Relaxed structures: Cmcm ScGe(010) on Pnma GdScO3(100)

6 cells of ScGe(010) on 2 of GdScO3(100), with [100] along [010]; the film is strained by −1.3% and −3.3% in the plane and +0.9% along its normal. The learned potential PET-MAD placed the film on the substrate, for up to three pairs of terminations. DFT then relaxed up to 6 Å on each side of the interface, with the rest of the substrate held and the rest of the film rigid, and the same atoms of each slab alone.

The interface (28 Gd, 36 Ge, 84 O and 64 Sc atoms), relaxed in r2SCAN+rVV10:
212
Lattice="0 7.9097 0 -10.9026 0 0 0 0 48" pbc="T T F"
O -7.445 0.139 7.151
O -1.994 0.139 7.151
O -7.445 3.818 7.15
O -1.994 3.818 7.15
O -10.326 1.98 7.596
O -4.874 1.98 7.596
Gd -8.085 5.934 7.83
Gd -2.633 5.934 7.83
Sc -5.626 0.117 8.003
Sc -0.175 0.117 8.003
Sc -5.627 3.841 8.002
Sc -0.176 3.841 8.002
Gd -8.239 1.981 8.144
Gd -2.788 1.981 8.144
O -5.97 5.934 8.168
O -0.519 5.934 8.168
O -9.327 4.501 9.093
O -3.875 4.501 9.093
O -9.326 7.364 9.093
O -3.875 7.364 9.093
O -6.475 0.512 9.746
O -1.024 0.512 9.746
O -6.477 3.441 9.745
O -1.025 3.441 9.745
O -8.901 1.978 10.419
O -3.45 1.978 10.419
Gd -10.753 5.933 10.42
Gd -5.302 5.933 10.42
Sc -8.212 0.018 10.771
Sc -2.761 0.018 10.771
Sc -8.212 3.937 10.772
Sc -2.761 3.937 10.772
O -7.498 5.933 11.014
O -2.046 5.933 11.014
Gd -5.563 1.978 11.162
Gd -0.112 1.978 11.162
O -9.837 4.496 11.925
O -4.386 4.496 11.925
O -9.836 7.369 11.925
O -4.384 7.369 11.925
O -7.136 0.512 12.516
O -1.685 0.512 12.516
O -7.136 3.443 12.516
O -1.685 3.443 12.516
O -10.223 1.977 13.33
O -4.771 1.977 13.33
Gd -8.277 5.932 13.271
Gd -2.825 5.932 13.271
Sc -5.451 0 13.629
Sc 0 0 13.629
Sc -5.451 3.955 13.629
Sc 0 3.955 13.629
O -6.131 5.932 13.929
O -0.68 5.932 13.929
Gd -8.077 1.977 13.987
Gd -2.626 1.977 13.987
O -9.218 4.467 14.743
O -3.767 4.467 14.743
O -9.218 7.398 14.743
O -3.767 7.398 14.743
O -6.492 0.512 15.386
O -1.041 0.512 15.386
O -6.492 3.443 15.386
O -1.041 3.443 15.386
Gd -10.803 5.932 16.141
Gd -5.352 5.932 16.141
O -8.857 1.977 16.2
O -3.406 1.977 16.2
Sc -8.177 0 16.499
Sc -2.726 0 16.499
Sc -8.177 3.955 16.499
Sc -2.726 3.955 16.499
O -7.497 5.932 16.799
O -2.046 5.932 16.799
Gd -5.551 1.977 16.857
Gd -0.1 1.977 16.857
O -9.862 4.467 17.613
O -4.41 4.467 17.613
O -9.862 7.398 17.613
O -4.41 7.398 17.613
O -7.136 0.512 18.256
O -1.685 0.512 18.256
O -7.136 3.443 18.256
O -1.685 3.443 18.256
Gd -8.277 5.932 19.011
Gd -2.825 5.932 19.011
O -10.223 1.977 19.07
O -4.771 1.977 19.07
Sc -5.451 0 19.369
Sc 0 0 19.369
Sc -5.451 3.955 19.369
Sc 0 3.955 19.369
Gd -8.077 1.977 19.727
Gd -2.626 1.977 19.727
O -6.131 5.932 19.669
O -0.68 5.932 19.669
O -9.218 4.467 20.483
O -3.767 4.467 20.483
O -9.218 7.398 20.483
O -3.767 7.398 20.483
O -6.524 0.513 21.072
O -1.025 0.476 21.137
O -6.524 3.442 21.072
O -1.025 3.479 21.137
O -3.325 1.977 21.946
Gd -10.808 5.932 21.87
Gd -5.343 5.932 21.875
O -8.869 1.977 21.996
Sc -8.179 3.966 22.205
Sc -8.179 7.898 22.205
Sc -2.689 3.968 22.279
Sc -2.689 7.896 22.279
Gd -5.528 1.977 22.503
O -7.517 5.932 22.494
Gd -0.145 1.977 22.619
O -2.028 5.932 22.623
O -4.376 4.474 23.328
O -4.376 7.39 23.328
O -9.864 4.464 23.355
O -9.864 7.399 23.354
O -7.046 0.512 23.871
O -7.046 3.442 23.871
O -1.676 0.477 24.073
O -1.676 3.478 24.074
O -4.76 1.977 24.625
Gd -8.141 5.931 24.744
O -10.375 1.977 24.779
Gd -2.869 5.931 24.872
Sc -5.414 3.958 24.992
Sc -5.414 7.905 24.992
Sc -10.835 4.047 25.113
Sc -10.835 7.816 25.113
Gd -8.227 1.977 25.151
O -5.992 5.932 25.186
Gd -2.756 1.977 25.517
O -0.746 5.932 25.546
O -8.906 4.191 25.968
O -8.907 7.671 25.967
O -3.722 4.135 26.189
O -3.722 7.727 26.189
Ge -10.819 1.976 27.442
Ge -6.51 1.975 27.52
Sc -8.575 0.106 27.945
Sc -8.575 3.846 27.945
Sc -4.7 3.968 28.07
Sc -4.7 7.892 28.069
Sc -1.326 4.094 28.227
Sc -1.326 7.766 28.226
Ge -6.679 5.93 28.592
Ge -10.278 5.93 28.743
Ge -3.008 1.975 28.76
Ge -3.07 5.93 28.881
Ge -0.946 1.975 30.148
Ge -8.587 1.975 30.392
Ge -4.862 1.975 30.459
Ge -8.434 5.93 30.482
Ge -4.9 5.93 30.548
Ge -1.2 5.93 30.556
Sc -6.696 0.059 30.917
Sc -6.696 3.89 30.917
Sc -3.004 0.068 30.971
Sc -3.004 3.881 30.971
Sc -10.253 3.986 31.004
Sc -10.253 7.873 31.004
Sc -8.442 1.974 33.243
Sc -4.808 1.974 33.243
Sc -1.174 1.974 33.243
Sc -8.442 5.929 33.243
Sc -4.808 5.929 33.243
Sc -1.174 5.929 33.243
Ge -10.259 3.952 33.732
Ge -6.625 3.952 33.732
Ge -2.991 3.952 33.732
Ge -10.259 7.907 33.732
Ge -6.625 7.907 33.732
Ge -2.991 7.907 33.732
Ge -8.443 3.952 35.55
Ge -4.808 3.952 35.55
Ge -1.174 3.952 35.55
Ge -8.443 7.907 35.55
Ge -4.808 7.907 35.55
Ge -1.174 7.907 35.55
Sc -10.259 1.975 36.039
Sc -6.625 1.975 36.039
Sc -2.991 1.975 36.039
Sc -10.259 5.93 36.039
Sc -6.625 5.93 36.039
Sc -2.991 5.93 36.039
Sc -8.448 3.952 38.299
Sc -4.814 3.952 38.299
Sc -1.18 3.952 38.299
Sc -8.448 7.907 38.299
Sc -4.814 7.907 38.299
Sc -1.18 7.907 38.299
Ge -10.267 1.974 38.788
Ge -6.633 1.974 38.788
Ge -2.998 1.974 38.788
Ge -10.267 5.929 38.788
Ge -6.633 5.929 38.788
Ge -2.998 5.929 38.788
Ge -8.451 1.979 40.681
Ge -4.817 1.979 40.681
Ge -1.183 1.979 40.681
Ge -8.451 5.934 40.681
Ge -4.817 5.934 40.681
Ge -1.183 5.934 40.681
Sc -10.268 0.003 40.956
Sc -6.634 0.003 40.956
Sc -2.999 0.003 40.956
Sc -10.268 3.958 40.956
Sc -6.634 3.958 40.956
Sc -2.999 3.958 40.956

The strained slab of Cmcm ScGe(010) alone (36 Ge and 36 Sc atoms), relaxed in r2SCAN+rVV10:
72
Lattice="0 7.9097 0 -10.9026 0 0 0 0 25.92" pbc="T T F"
Sc -8.479 3.951 6.642
Sc -4.845 3.951 6.642
Sc -1.21 3.951 6.642
Sc -8.479 7.906 6.642
Sc -4.845 7.906 6.642
Sc -1.21 7.906 6.642
Ge -10.296 1.974 6.894
Ge -6.662 1.974 6.894
Ge -3.027 1.974 6.894
Ge -10.296 5.929 6.894
Ge -6.662 5.929 6.894
Ge -3.027 5.929 6.894
Ge -8.479 1.973 8.801
Ge -4.844 1.973 8.801
Ge -1.21 1.973 8.801
Ge -8.479 5.928 8.801
Ge -4.844 5.928 8.801
Ge -1.21 5.928 8.801
Sc -10.296 3.95 9.286
Sc -6.661 3.95 9.286
Sc -3.027 3.95 9.286
Sc -10.296 7.905 9.286
Sc -6.661 7.905 9.286
Sc -3.027 7.905 9.286
Sc -8.477 1.972 11.566
Sc -4.843 1.972 11.566
Sc -1.209 1.972 11.566
Sc -8.477 5.927 11.566
Sc -4.843 5.927 11.566
Sc -1.209 5.927 11.566
Ge -10.294 3.949 12.055
Ge -6.66 3.949 12.055
Ge -3.026 3.949 12.055
Ge -10.294 7.904 12.055
Ge -6.66 7.904 12.055
Ge -3.026 7.904 12.055
Ge -8.477 3.95 13.873
Ge -4.843 3.95 13.873
Ge -1.209 3.95 13.873
Ge -8.477 7.904 13.873
Ge -4.843 7.904 13.873
Ge -1.209 7.904 13.873
Sc -10.294 1.972 14.362
Sc -6.66 1.972 14.362
Sc -3.026 1.972 14.362
Sc -10.294 5.927 14.362
Sc -6.66 5.927 14.362
Sc -3.026 5.927 14.362
Sc -8.483 3.95 16.622
Sc -4.849 3.95 16.622
Sc -1.215 3.95 16.622
Sc -8.483 7.905 16.622
Sc -4.849 7.905 16.622
Sc -1.215 7.905 16.622
Ge -10.302 1.972 17.11
Ge -6.668 1.972 17.11
Ge -3.033 1.972 17.11
Ge -10.302 5.927 17.11
Ge -6.668 5.927 17.11
Ge -3.033 5.927 17.11
Ge -8.486 1.977 19.004
Ge -4.852 1.977 19.004
Ge -1.218 1.977 19.004
Ge -8.486 5.932 19.004
Ge -4.852 5.932 19.004
Ge -1.218 5.932 19.004
Sc -10.303 0 19.278
Sc -6.669 0 19.278
Sc -3.034 0 19.278
Sc -10.303 3.955 19.278
Sc -6.669 3.955 19.278
Sc -3.034 3.955 19.278
